Relaxed structures from a DFT study of an ordered monolayer of the phosphonic acid C12H27O3P (R-PO(OH)2 → RPO3H* + H*, R = dodecyl, H* on a surface anion) on bare anatase TiO2(101)

They can include metastable forms, forms that only their symmetry keeps from distorting, and reference structures, such as a clean host or a free molecule. Many lattices were held, and may come from another functional. Learned potentials proposed many of the starting structures, and made any amorphous part.

A slab (24 C, 54 H, 38 O, 2 P and 16 Ti atoms), relaxed in rev-vdW-DF2 with the first 12 atoms held:
134
Lattice="1.8875 5.1237 0 -7.5501 0 0 0 0 54" pbc="T T F"
O -3.777 1.525 1
O -0.002 1.525 1
O -5.664 3.627 1.66
O -1.889 3.627 1.66
Ti -3.776 3.12 1.878
Ti -0.001 3.12 1.878
Ti -3.777 0.345 2.408
Ti -0.002 0.345 2.408
O -3.777 5.083 2.402
O -0.002 5.083 2.402
O -3.776 2.171 3.378
O -0.001 2.171 3.378
O -5.662 5.036 4.482
O -1.885 5.035 4.481
Ti 0.005 1.649 5.326
Ti -3.773 1.659 5.321
O -5.66 2.072 5.394
O -1.884 2.072 5.395
O -3.771 3.568 5.978
O 0.003 3.568 5.989
Ti -5.661 3.936 6.079
Ti -1.883 3.934 6.067
O -3.772 0.635 6.888
O 0.008 0.632 6.89
O -5.647 3.551 8.043
O -1.896 3.554 8.043
Ti -3.772 0.246 8.811
Ti 0.008 0.223 8.832
O -5.654 0.623 8.945
O -1.882 0.638 8.918
O 0.005 2.109 9.525
O -3.769 2.107 9.563
Ti -1.876 2.485 9.644
Ti -5.662 2.491 9.673
O -5.682 4.317 10.422
O -1.84 4.316 10.411
O -5.7 2.124 11.596
O -1.853 2.137 11.618
Ti -1.886 4.041 12.32
Ti -5.632 3.958 12.388
O -3.768 4.374 12.413
O 0.02 4.385 12.514
O -3.76 0.74 13.036
O 0.008 0.691 13.241
Ti -1.872 1.126 13.208
Ti -5.659 1.151 13.257
O -5.61 2.885 13.947
O -1.878 2.939 13.954
H -1.419 3.161 14.844
O -5.46 0.377 15.101
H -5.618 3.74 15.205
O -2.106 0.668 15.262
H -3.355 1.559 16.039
O -5.802 4.325 16.034
O -0.596 3.404 16.126
P 0.243 4.693 16.245
P -5.362 0.868 16.537
O -4.109 1.842 16.647
H 0.359 2.315 16.564
O -6.572 1.664 17.092
H -4.084 3.939 17.465
H -2.34 4.127 17.469
C -3.282 4.649 17.707
C -1.689 0.178 17.948
H -0.906 0.948 18.035
H -2.657 0.674 18.119
H -6.157 3.676 18.745
H -0.338 3.378 18.779
C 0.423 4.162 18.948
C -3.358 5.047 19.188
H -6.19 0.464 19.38
H -4.431 0.626 19.453
H -4.099 3.111 19.791
H -2.344 3.259 19.873
C -3.285 3.805 20.081
C 0.368 4.581 20.417
H -0.705 0.173 20.642
H -0.579 5.117 20.625
H -0.326 2.64 21.044
H -6.124 2.826 21.101
C 0.477 3.352 21.321
C -3.381 4.097 21.579
H -4.324 4.637 21.793
H -2.564 4.783 21.878
H -4.13 2.141 22.118
H -2.373 2.286 22.2
C -3.314 2.824 22.426
C 0.391 3.628 22.821
H -0.551 4.163 23.049
H 1.21 4.308 23.126
H -0.357 1.663 23.317
H -6.15 1.805 23.402
C 0.46 2.338 23.641
C -3.405 3.064 23.934
H -4.345 3.6 24.168
H -2.585 3.739 24.251
H -4.157 1.095 24.421
H -2.398 1.236 24.503
C -3.338 1.769 24.745
C 0.367 2.546 25.152
H -0.575 3.075 25.395
H 1.185 3.215 25.484
H -0.39 0.571 25.605
H -6.181 0.703 25.685
C 0.432 1.235 25.937
C -3.426 1.975 26.257
H -4.364 2.508 26.504
H -2.603 2.64 26.586
H -4.188 0.002 26.714
H -2.428 0.129 26.787
C -3.363 0.664 27.043
C 0.347 1.424 27.451
H -0.587 1.963 27.701
H -6.377 2.082 27.785
H 1.449 4.584 27.909
H -4.339 4.687 27.973
C -7.153 0.111 28.233
C -3.439 0.847 28.559
H -4.37 1.387 28.819
H -2.608 1.5 28.893
H -2.34 4.01 29.008
H -0.579 4.105 29.047
C -1.497 4.651 29.331
C -7.219 0.302 29.749
H -0.584 0.87 30.003
H -6.373 0.936 30.071
H -6.172 3.475 30.25
H -4.395 3.533 30.302
C -5.311 4.107 30.522
C -1.541 4.833 30.847
H -4.35 0.227 31.16
H -2.574 0.312 31.199
H -1.505 3.866 31.374
H -5.349 4.272 31.611

A slab (24 C, 54 H, 38 O, 2 P and 16 Ti atoms), relaxed in rev-vdW-DF2 with the first 12 atoms held:
134
Lattice="1.8875 5.1237 0 -7.5501 0 0 0 0 54" pbc="T T F"
O -3.777 1.525 1
O -0.002 1.525 1
O -5.664 3.627 1.66
O -1.889 3.627 1.66
Ti -3.776 3.12 1.878
Ti -0.001 3.12 1.878
Ti -3.777 0.345 2.408
Ti -0.002 0.345 2.408
O -3.777 5.083 2.402
O -0.002 5.083 2.402
O -3.776 2.171 3.378
O -0.001 2.171 3.378
O -5.661 5.036 4.485
O -1.883 5.035 4.483
Ti -3.77 1.652 5.325
Ti 0.004 1.654 5.322
O -5.659 2.074 5.392
O -1.882 2.071 5.398
O -3.77 3.568 5.981
O 0.005 3.568 5.991
Ti -5.658 3.932 6.079
Ti -1.884 3.936 6.079
O -3.778 0.637 6.892
O 0.016 0.634 6.892
O -1.888 3.557 8.044
O -5.648 3.553 8.053
Ti -3.762 0.238 8.83
Ti 0.005 0.241 8.813
O -1.877 0.644 8.916
O -5.654 0.632 8.952
O 0.01 2.112 9.541
O -3.766 2.112 9.569
Ti -5.655 2.484 9.675
Ti -1.877 2.5 9.666
O -5.676 4.327 10.423
O -1.845 4.321 10.413
O -1.858 2.137 11.609
O -5.681 2.152 11.632
Ti -5.677 4.028 12.332
Ti -1.852 4.022 12.375
O -3.768 4.434 12.405
O 0.023 4.397 12.499
O -3.751 0.744 13.127
O -0.007 0.709 13.224
Ti -5.646 1.085 13.234
Ti -1.873 1.232 13.272
O -1.871 2.978 13.936
O -5.586 2.907 13.953
H -5.766 3.383 14.847
O -5.61 0.314 15.121
O -2.046 0.792 15.316
H -1.461 3.44 15.298
H -3.465 1.505 16.041
O 1.35 4.001 16.132
O -1.177 3.775 16.242
P 0.042 4.772 16.324
P -5.491 0.78 16.563
O -4.2 1.7 16.699
H -6.521 2.671 16.691
O -6.652 1.703 17.05
H -4.516 4.005 17.548
H -2.758 3.934 17.583
C -3.615 4.59 17.781
C -1.853 0.236 18.033
H -1.001 0.933 18.109
H -2.771 0.813 18.217
H -0.639 3.461 18.84
H 1.11 3.655 18.846
C 0.165 4.197 19.026
C -3.634 5.056 19.244
H -6.43 0.529 19.443
H -4.663 0.596 19.459
H -4.431 3.164 19.918
H -2.671 3.258 19.967
C -3.591 3.839 20.175
C 0.114 4.621 20.494
H -2.706 0.059 20.694
H -0.941 0.194 20.717
H -0.631 2.705 21.144
H -6.424 2.845 21.195
C 0.191 3.4 21.41
C -3.652 4.17 21.667
H -4.58 4.732 21.888
H -2.816 4.846 21.935
H -4.42 2.234 22.245
H -2.66 2.358 22.309
C -3.593 2.912 22.536
C 0.12 3.698 22.906
H -0.814 4.248 23.133
H 0.949 4.374 23.194
H -0.641 1.747 23.434
H -6.432 1.878 23.511
C 0.181 2.421 23.745
C -3.669 3.173 24.041
H -4.603 3.718 24.277
H -2.841 3.844 24.343
H -4.427 1.211 24.543
H -2.668 1.346 24.627
C -3.607 1.884 24.863
C 0.096 2.65 25.253
H -0.842 3.189 25.493
H 0.919 3.319 25.573
H -0.668 0.683 25.726
H -6.458 0.811 25.808
C 0.155 1.349 26.053
C -3.696 2.1 26.374
H -4.633 2.639 26.616
H -2.872 2.764 26.701
H -4.466 0.132 26.835
H -2.706 0.255 26.916
C -3.641 0.794 27.166
C 0.068 1.553 27.565
H -0.866 2.096 27.808
H -6.655 2.211 27.894
H 1.167 4.717 28.032
H -4.621 4.819 28.103
C -7.436 0.245 28.356
C -3.725 0.983 28.681
H -4.656 1.525 28.934
H -2.895 1.635 29.017
H -2.629 4.145 29.126
H -0.868 4.242 29.18
C -1.79 4.788 29.455
C 0.041 0.445 29.871
H -0.876 1.013 30.117
H -6.665 1.081 30.194
H 1.088 3.618 30.371
H -4.686 3.68 30.437
C -5.604 4.253 30.648
C -1.845 4.971 30.971
H -4.658 0.363 31.277
H -2.883 0.451 31.33
H -1.813 4.003 31.498
H -5.651 4.421 31.736

A slab (24 C, 54 H, 38 O, 2 P and 16 Ti atoms), relaxed in rev-vdW-DF2 with the first 12 atoms held:
134
Lattice="1.8875 5.1237 0 -7.5501 0 0 0 0 54" pbc="T T F"
O -3.777 1.525 1
O -0.002 1.525 1
O -5.664 3.627 1.66
O -1.889 3.627 1.66
Ti -3.776 3.12 1.878
Ti -0.001 3.12 1.878
Ti -3.777 0.345 2.408
Ti -0.002 0.345 2.408
O -3.777 5.083 2.402
O -0.002 5.083 2.402
O -3.776 2.171 3.378
O -0.001 2.171 3.378
O -5.664 5.035 4.483
O -1.884 5.035 4.481
Ti -3.773 1.651 5.324
Ti 0.002 1.652 5.321
O -5.662 2.072 5.393
O -1.885 2.069 5.399
O -3.773 3.566 5.98
O 0.002 3.567 5.989
Ti -5.66 3.93 6.078
Ti -1.887 3.934 6.078
O -3.781 0.635 6.89
O 0.012 0.632 6.89
O -1.893 3.555 8.041
O -5.652 3.551 8.051
Ti -3.768 0.236 8.826
Ti 0.001 0.239 8.811
O -1.883 0.641 8.914
O -5.659 0.627 8.952
O 0.005 2.109 9.538
O -3.772 2.11 9.566
Ti -5.658 2.482 9.676
Ti -1.881 2.496 9.664
O -5.684 4.325 10.421
O -1.851 4.317 10.41
O -5.686 2.149 11.629
O -1.865 2.133 11.607
Ti -5.685 4.026 12.331
Ti -1.862 4.018 12.372
O -3.776 4.432 12.402
O 0.013 4.392 12.5
O -3.759 0.739 13.128
O -0.016 0.705 13.222
Ti -5.651 1.082 13.234
Ti -1.881 1.227 13.271
O -1.884 2.974 13.933
O -5.594 2.904 13.951
H -5.776 3.38 14.845
O -5.621 0.315 15.12
O -2.056 0.791 15.319
H -1.472 3.438 15.298
H -3.476 1.503 16.044
O 1.338 3.997 16.131
O -1.188 3.772 16.241
P 0.031 4.769 16.325
P -5.503 0.777 16.564
O -4.213 1.697 16.701
H -6.535 2.666 16.692
O -6.664 1.699 17.052
H -4.524 3.993 17.535
H -2.767 3.932 17.578
C -3.628 4.581 17.776
C -1.868 0.226 18.038
H -1.013 0.919 18.122
H -2.784 0.805 18.22
H -0.66 3.445 18.823
H 1.088 3.638 18.847
C 0.142 4.179 19.024
C -3.657 5.035 19.243
H -6.455 0.505 19.443
H -4.688 0.574 19.469
H -4.455 3.134 19.892
H -2.696 3.232 19.954
C -3.618 3.809 20.162
C 0.078 4.585 20.497
H -2.745 0.019 20.697
H -0.98 0.155 20.735
H -0.672 2.661 21.121
H -6.465 2.799 21.177
C 0.15 3.35 21.398
C -3.689 4.123 21.657
H -4.62 4.681 21.878
H -2.856 4.797 21.938
H -4.46 2.181 22.213
H -2.7 2.305 22.284
C -3.633 2.856 22.514
C 0.076 3.631 22.898
H -0.859 4.177 23.13
H 0.904 4.304 23.194
H -0.685 1.674 23.408
H -6.477 1.803 23.484
C 0.138 2.345 23.724
C -3.712 3.1 24.021
H -4.648 3.642 24.262
H -2.886 3.768 24.332
H -4.472 1.133 24.503
H -2.713 1.266 24.584
C -3.65 1.802 24.829
C 0.054 2.561 25.234
H -0.884 3.095 25.48
H 0.877 3.228 25.559
H -0.705 0.588 25.693
H -6.495 0.719 25.774
C 0.117 1.253 26.024
C -3.736 1.999 26.343
H -4.673 2.532 26.595
H -2.912 2.66 26.676
H -4.499 0.022 26.777
H -2.739 0.149 26.856
C -3.675 0.68 27.116
C 0.032 1.444 27.538
H -0.903 1.983 27.787
H -6.692 2.102 27.872
H 1.136 4.603 27.993
H -4.653 4.708 28.062
C -7.468 0.131 28.32
C -3.755 0.843 28.635
H -4.689 1.376 28.9
H -2.928 1.494 28.979
H -2.647 3.995 29.048
H -0.887 4.099 29.094
C -1.809 4.635 29.384
C 0.012 0.32 29.836
H -0.903 0.886 30.09
H -6.693 0.954 30.162
H 1.059 3.49 30.328
H -4.714 3.549 30.385
C -5.631 4.122 30.605
C -1.858 4.788 30.904
H -4.671 0.169 31.224
H -2.897 0.266 31.269
H -1.817 3.811 31.411
H -5.671 4.282 31.694

A slab (24 C, 54 H, 54 O, 2 P and 24 Ti atoms), relaxed in rev-vdW-DF2 with the first 18 atoms held:
158
Lattice="-9.4376 5.1237 0 -1.8875 -5.1237 0 0 0 54" pbc="T T F"
O -1.889 -3.598 1
O -7.552 1.525 1
O -3.777 1.525 1
O -7.552 -1.496 1.66
O -3.777 -1.496 1.66
O -9.44 3.627 1.66
Ti -5.664 -2.004 1.878
Ti -1.889 -2.004 1.878
Ti -7.551 3.12 1.878
Ti -1.89 -4.779 2.408
O -9.439 -0.04 2.402
O -5.664 -0.04 2.402
O -1.889 -0.04 2.402
Ti -7.552 0.345 2.408
Ti -3.777 0.345 2.408
O -5.664 -2.953 3.378
O -1.889 -2.953 3.378
O -7.552 2.171 3.378
O -7.551 -0.09 4.481
O -3.774 -0.09 4.479
O -9.436 5.032 4.49
Ti -1.882 -3.488 5.329
Ti -7.556 1.657 5.319
Ti -3.777 1.656 5.313
O -3.774 -3.056 5.394
O -9.438 2.071 5.398
O -5.664 2.068 5.397
O -5.663 -1.558 5.979
O -1.886 -1.558 5.991
O -7.55 3.563 5.991
Ti -7.551 -1.191 6.073
Ti -3.769 -1.2 6.066
Ti -9.441 3.932 6.105
O -1.882 -4.492 6.902
O -7.561 0.637 6.886
O -3.771 0.635 6.882
O -7.539 -1.558 8.047
O -3.776 -1.571 8.037
O -9.43 3.552 8.065
Ti -1.875 -4.918 8.849
Ti -7.559 0.264 8.809
Ti -3.775 0.257 8.788
O -1.886 0.632 8.933
O -5.659 0.662 8.911
O -9.436 0.622 8.97
O -1.878 -3.011 9.535
O -7.556 2.125 9.544
O -5.653 -3.02 9.584
Ti -3.755 -2.646 9.648
Ti -9.444 2.491 9.739
Ti -5.657 2.499 9.655
O -7.527 -0.773 10.414
O -3.796 -0.8 10.382
O -9.467 4.316 10.453
O -3.651 -2.943 11.622
O -5.729 2.177 11.591
O -9.456 2.132 11.668
Ti -7.618 -1.063 12.315
Ti -3.788 -1.063 12.263
O -9.467 -0.692 12.439
Ti -9.435 3.951 12.443
O -5.673 -0.75 12.468
O -1.88 -0.726 12.51
O -3.773 0.818 12.784
Ti -3.77 -4.001 13.218
O -7.536 0.702 13.198
Ti -5.646 1.111 13.166
O -1.915 -4.402 13.311
Ti -9.454 1.168 13.41
O -5.739 2.916 13.911
O -3.83 -2.127 13.962
O -9.405 2.917 14.024
H -4.439 -1.934 14.708
H -5.978 3.205 14.869
O -5.097 0.562 15.061
O -2.486 0.678 15.09
O -9.346 0.406 15.192
H -9.122 3.427 15.54
P -3.81 0.899 15.84
O -5.708 -2.674 16.24
O -8.137 -1.542 16.307
H -6.611 -2.239 16.358
P -9.32 -0.576 16.381
O -8.82 3.783 16.445
H -3.11 -0.952 17.152
H -7.454 1.442 17.326
C -3.774 -0.092 17.354
H -4.794 -0.493 17.48
H -3.478 -3.46 17.775
H -9.977 1.221 17.762
C -9.267 0.387 17.897
C -7.861 0.914 18.207
H -7.188 0.058 18.4
C -3.345 0.679 18.609
C -3.767 -4.013 18.689
H -9.648 -0.243 18.72
H -1.222 0.221 18.731
H -3.977 1.577 18.703
H -5.987 2.808 18.888
H -8.496 2.731 19.185
H -1.746 -2.113 19.315
C -7.853 1.859 19.41
H -3.579 0.049 19.487
H -4.218 -2.24 19.824
C -6.444 2.324 19.773
C -3.565 -3.129 19.923
H -5.823 1.435 19.994
C -2.136 -2.664 20.194
H -1.474 -3.542 20.323
H -8.312 1.356 20.283
H -6.388 -0.917 20.418
H -3.938 -3.67 20.816
H -8.891 -0.954 20.766
H -9.675 4.395 20.899
C -6.379 3.278 20.965
C -6.843 -1.402 21.305
H -2.728 -0.907 21.31
C -2.054 -1.776 21.439
H -6.22 -2.294 21.512
C -0.649 -1.275 21.771
H -6.831 2.791 21.851
H -9.415 2.984 21.929
H -4.899 0.505 21.977
H -2.454 -2.335 22.307
H -7.397 0.443 22.29
C -6.773 -0.448 22.497
H -10.087 0.632 22.485
H -1.265 0.509 22.832
C -5.355 0 22.852
H -4.726 -0.89 23.047
C -0.609 -0.367 23.002
H -7.233 -0.936 23.379
C -10.528 0.112 23.359
H -5.329 -3.21 23.544
H -9.878 -0.765 23.546
H -1.045 -0.905 23.867
H -5.944 1.818 23.867
H -8.635 2.026 24.035
C -5.303 0.935 24.061
H -1.689 -3.204 24.389
C -3.894 1.405 24.419
H -3.252 0.526 24.623
C -10.48 1.04 24.573
H -5.75 0.426 24.936
C -9.067 1.511 24.915
H -3.863 -1.798 25.121
H -8.423 0.63 25.093
H -6.392 -1.903 25.418
H -10.916 0.523 25.45
C -5.747 -2.778 25.624
C -4.336 -2.309 25.977
H -9.653 3.324 25.98
C -9.015 2.437 26.129
H -3.692 -3.161 26.248
H -7.99 2.79 26.328
H -4.31 1.834 26.494
H -4.339 -1.606 26.825
H -9.374 1.921 27.035

A slab (24 C, 54 H, 54 O, 2 P and 24 Ti atoms), relaxed in rev-vdW-DF2 with the first 18 atoms held:
158
Lattice="-9.4376 5.1237 0 -1.8875 -5.1237 0 0 0 54" pbc="T T F"
O -1.889 -3.598 1
O -7.552 1.525 1
O -3.777 1.525 1
O -7.552 -1.496 1.66
O -3.777 -1.496 1.66
O -9.44 3.627 1.66
Ti -5.664 -2.004 1.878
Ti -1.889 -2.004 1.878
Ti -7.551 3.12 1.878
Ti -1.89 -4.779 2.408
O -9.439 -0.04 2.402
O -5.664 -0.04 2.402
O -1.889 -0.04 2.402
Ti -7.552 0.345 2.408
Ti -3.777 0.345 2.408
O -5.664 -2.953 3.378
O -1.889 -2.953 3.378
O -7.552 2.171 3.378
O -7.548 -0.092 4.49
O -3.777 -0.09 4.483
O -9.438 5.034 4.478
Ti -1.89 -3.467 5.312
Ti -7.545 1.637 5.329
Ti -3.781 1.657 5.32
O -3.776 -3.055 5.398
O -9.437 2.069 5.394
O -5.663 2.071 5.399
O -5.662 -1.561 5.993
O -1.888 -1.558 5.98
O -7.548 3.566 5.989
Ti -7.554 -1.191 6.103
Ti -3.776 -1.19 6.075
Ti -9.433 3.923 6.068
O -1.885 -4.488 6.882
O -7.545 0.633 6.9
O -3.784 0.637 6.888
O -9.439 3.554 8.035
O -7.542 -1.57 8.064
O -3.764 -1.558 8.052
Ti -1.889 -4.863 8.786
Ti -7.536 0.207 8.846
Ti -3.783 0.263 8.811
O -9.437 0.634 8.932
O -1.885 0.664 8.916
O -5.66 0.622 8.968
O -5.667 -2.999 9.547
O -7.541 2.114 9.53
O -1.88 -3.019 9.586
Ti -9.418 2.478 9.647
Ti -3.771 -2.623 9.663
Ti -5.668 2.491 9.74
O -3.75 -0.772 10.42
O -9.463 4.327 10.379
O -7.575 -0.806 10.45
O -3.845 -2.941 11.607
O -9.313 2.187 11.616
O -5.679 2.13 11.663
Ti -3.836 -1.061 12.322
Ti -9.449 4.07 12.257
Ti -7.545 -1.17 12.433
O -5.689 -0.694 12.444
O -9.429 -0.719 12.498
O -1.897 -0.741 12.473
O -1.885 -4.298 12.785
Ti -3.756 -4.007 13.185
O -3.759 0.705 13.21
Ti -9.429 1.127 13.211
O -7.577 0.723 13.303
Ti -5.679 1.165 13.415
O -3.837 -2.2 13.934
O -5.635 2.917 14.011
O -9.488 3.005 13.955
H -10.101 3.203 14.696
H -4.043 -1.888 14.889
O -1.305 0.556 15.071
O -10.02 0.687 15.079
O -5.583 0.425 15.2
H -7.172 -1.75 15.474
P -1.9 -4.247 15.846
O -1.923 -2.717 16.312
O -4.302 -1.459 16.35
H -2.826 -2.28 16.416
O -6.879 -1.409 16.391
P -5.541 -0.566 16.386
H -9.126 3.941 16.928
C -9.35 4.957 17.303
H -2.05 -0.384 17.51
H -6.388 1.159 17.787
H -10.349 0.165 17.872
C -5.607 0.387 17.913
H -4.641 0.921 17.962
C -1.18 -0.186 18.16
H -3.238 -4.314 18.611
H -7.807 -1.19 18.587
H -10.122 2.942 18.825
H -3.139 -1.904 19.013
H -5.299 -1.418 19.08
C -5.848 -0.465 19.173
C -1.109 -1.254 19.256
C -7.318 -0.768 19.482
H -7.848 0.176 19.719
C -2.484 -1.568 19.839
H -5.401 0.053 20.042
H -0.413 -0.935 20.055
H -7.507 2.592 20.118
H -2.944 -0.64 20.228
H -5.007 2.451 20.396
H -4.466 -3.373 20.527
H -1.957 -3.538 20.571
C -7.448 -1.747 20.648
C -2.478 -2.63 20.937
C -6.998 3.009 21.01
H -7.56 3.923 21.283
C -3.887 -3.004 21.398
H -6.942 -1.331 21.542
H -4.412 -2.092 21.74
H -9.023 1.201 21.672
H -1.888 -2.273 21.803
H -6.512 1.088 21.878
H -4.014 0.301 22.067
H -1.504 0.16 22.173
C -7.073 2.001 22.158
C -2.038 1.071 22.507
C -8.496 1.615 22.554
H -9.058 2.525 22.841
C -3.457 0.702 22.938
H -6.547 2.416 23.041
H -10.511 -0.18 23.236
H -3.998 1.618 23.242
H -3.362 -3.679 23.385
H -7.996 -0.311 23.403
H -5.451 -1.143 23.636
C -8.548 0.602 23.698
H -2.936 -1.221 23.78
C -3.498 -0.314 24.078
C -9.969 0.222 24.114
H -10.519 1.135 24.416
C -4.91 -0.714 24.503
H -8.005 1.01 24.574
H -0.662 -1.563 24.782
H -5.478 0.19 24.796
H -7.59 3.41 24.948
H -2.961 0.1 24.953
H -5.004 2.558 25.23
C -8.135 4.325 25.25
H -4.35 -2.615 25.363
C -4.926 -1.717 25.656
C -9.559 3.953 25.663
H -0.661 -0.253 25.964
C -6.338 -2.123 26.076
H -9.479 -0.4 26.13
H -6.914 -1.25 26.423
H -4.391 -1.281 26.521
H -9.083 2.005 26.522
C -9.611 2.932 26.798
H -4.439 2.259 26.891
H -1.211 -2.462 27.056
H -9.131 3.327 27.709

A slab (24 C, 54 H, 54 O, 2 P and 24 Ti atoms), relaxed in rev-vdW-DF2 with the first 18 atoms held:
158
Lattice="-5.6626 -5.1237 0 5.6626 -5.1237 0 0 0 54" pbc="T T F"
O -0.002 -8.722 1
O -1.889 -3.598 1
O 1.886 -3.598 1
O -1.889 -6.62 1.66
O 1.886 -6.62 1.66
O -0.002 -1.496 1.66
Ti -0.001 -7.128 1.878
Ti -1.889 -2.004 1.878
Ti 1.886 -2.004 1.878
Ti -0.002 -9.903 2.408
O -3.777 -5.164 2.402
O -0.002 -5.164 2.402
O 3.773 -5.164 2.402
Ti -1.89 -4.779 2.408
Ti 1.885 -4.779 2.408
O -0.001 -8.077 3.378
O -1.889 -2.953 3.378
O 1.886 -2.953 3.378
O -1.889 -5.21 4.482
O 1.888 -5.21 4.483
O -0.001 -0.088 4.486
Ti -0.005 -8.59 5.32
Ti -1.886 -3.471 5.326
Ti 1.887 -3.465 5.315
O -1.89 -8.172 5.396
O 1.886 -8.171 5.396
O 0.001 -3.044 5.396
O -3.777 -6.676 5.987
O -0.002 -6.677 5.982
O 3.776 -6.677 5.991
Ti -1.889 -6.305 6.081
Ti 1.887 -6.318 6.077
Ti 0 -1.186 6.083
O -0.004 -9.605 6.891
O -1.884 -4.482 6.888
O 1.879 -4.48 6.888
O -1.89 -6.681 8.042
O 1.889 -6.681 8.041
O 0.006 -1.553 8.065
Ti -0.012 -9.993 8.815
Ti -1.883 -4.881 8.84
Ti 1.889 -4.862 8.793
O -3.78 -4.486 8.936
O 0.005 -4.464 8.943
O 3.766 -4.467 8.925
O 0.001 -8.122 9.541
O -1.888 -2.999 9.538
O 1.884 -2.998 9.577
Ti 1.886 -7.769 9.66
Ti -1.891 -7.725 9.673
Ti -0.001 -2.621 9.692
O -1.884 -5.903 10.415
O 1.878 -5.926 10.396
O -0.036 -0.762 10.442
O -1.84 -8.079 11.595
O 1.916 -8.099 11.625
O -0.049 -2.93 11.639
Ti 1.89 -6.218 12.271
Ti -0.065 -1.067 12.346
Ti -1.878 -6.26 12.418
O -3.783 -5.799 12.44
O 3.743 -5.922 12.533
O -0.004 -5.818 12.455
O 1.902 -4.313 12.83
O -1.86 -4.363 13.229
Ti 0.055 -4.002 13.238
O -0.06 -9.547 13.251
Ti -3.73 -4.046 13.253
Ti 3.739 -3.888 13.266
O -1.838 -7.295 13.934
O 1.696 -7.288 13.983
O 0.035 -2.197 13.985
H 0.909 -7.1 14.537
H 0.103 -1.794 14.917
O -3.746 -4.652 15.115
O 0.598 -4.681 15.077
O 3.18 -4.421 15.179
H -0.965 -9.109 16.008
P 1.847 -4.533 15.976
P -4.634 -4.902 16.344
O 0.382 -1.165 16.345
O -0.088 -8.888 16.441
H 2.525 -6.726 16.493
H 1.171 -2.464 16.656
O 1.657 -3.318 16.95
C 2.089 -5.915 17.103
H -2.179 -6.187 17.153
H 1.113 -6.262 17.483
H -2.979 -3.742 17.553
C -3.581 -4.638 17.779
H 3.826 -4.829 17.858
C -2.675 -5.842 18.079
H -1.402 -2.156 18.121
C 3.047 -5.507 18.245
H -3.298 -6.682 18.427
H -4.217 -4.399 18.647
H -0.871 -4.828 18.736
H -0.461 -7.342 18.802
C 3.752 -6.689 18.906
H 2.488 -4.919 18.994
C -1.619 -5.537 19.141
H 3.016 -7.358 19.39
H -0.182 -0.396 19.457
H 0.425 -2.832 19.646
C -0.922 -6.8 19.652
C -0.866 -1.125 19.932
H -2.094 -5.019 19.998
H -1.684 -7.49 20.067
H 0.908 -5.838 20.297
H 1.257 -8.341 20.477
C -0.054 -2.293 20.488
C 0.132 -6.506 20.719
H 4.305 -5.703 20.762
H -3.931 -6.308 21.022
H -0.739 -3.022 20.963
H 2.257 -3.638 21.234
C 0.801 -7.753 21.297
H -0.336 -5.932 21.543
C 1.017 -1.885 21.498
H 0.033 -8.412 21.748
H 2.62 -6.743 21.885
H -2.619 -4.103 22.071
C 1.774 -3.086 22.066
C 1.873 -7.425 22.336
H 0.548 -1.32 22.328
H 1.047 -3.793 22.511
H -2.091 -7.158 22.667
H 4.027 -4.506 22.855
C -3.074 -3.528 22.902
C 2.827 -2.724 23.111
H 1.412 -6.854 23.166
H -3.814 -4.208 23.367
H -1.258 -2.488 23.45
H -0.802 -4.961 23.664
C 3.54 -3.95 23.682
C -1.992 -3.171 23.921
H 2.349 -2.159 23.936
H 2.79 -4.644 24.106
H -0.331 -8.043 24.327
C -1.259 -4.384 24.493
H 0.102 -0.282 24.456
C -1.079 -8.743 24.747
H -2.447 -2.594 24.751
H -1.989 -5.068 24.968
H 0.555 -3.337 25.027
H 1.025 -5.824 25.279
C 5.299 -4.855 25.296
C -0.175 -4.015 25.508
H -1.565 -8.2 25.582
H 4.552 -5.546 25.73
H -4.198 -3.843 25.924
C 0.549 -5.234 26.08
C -4.963 -4.519 26.341
H -0.632 -3.434 26.331
H -0.152 -5.902 26.606
H -4.45 -5.424 26.705
H 1.337 -4.943 26.793
H 0.253 -9.137 27.212
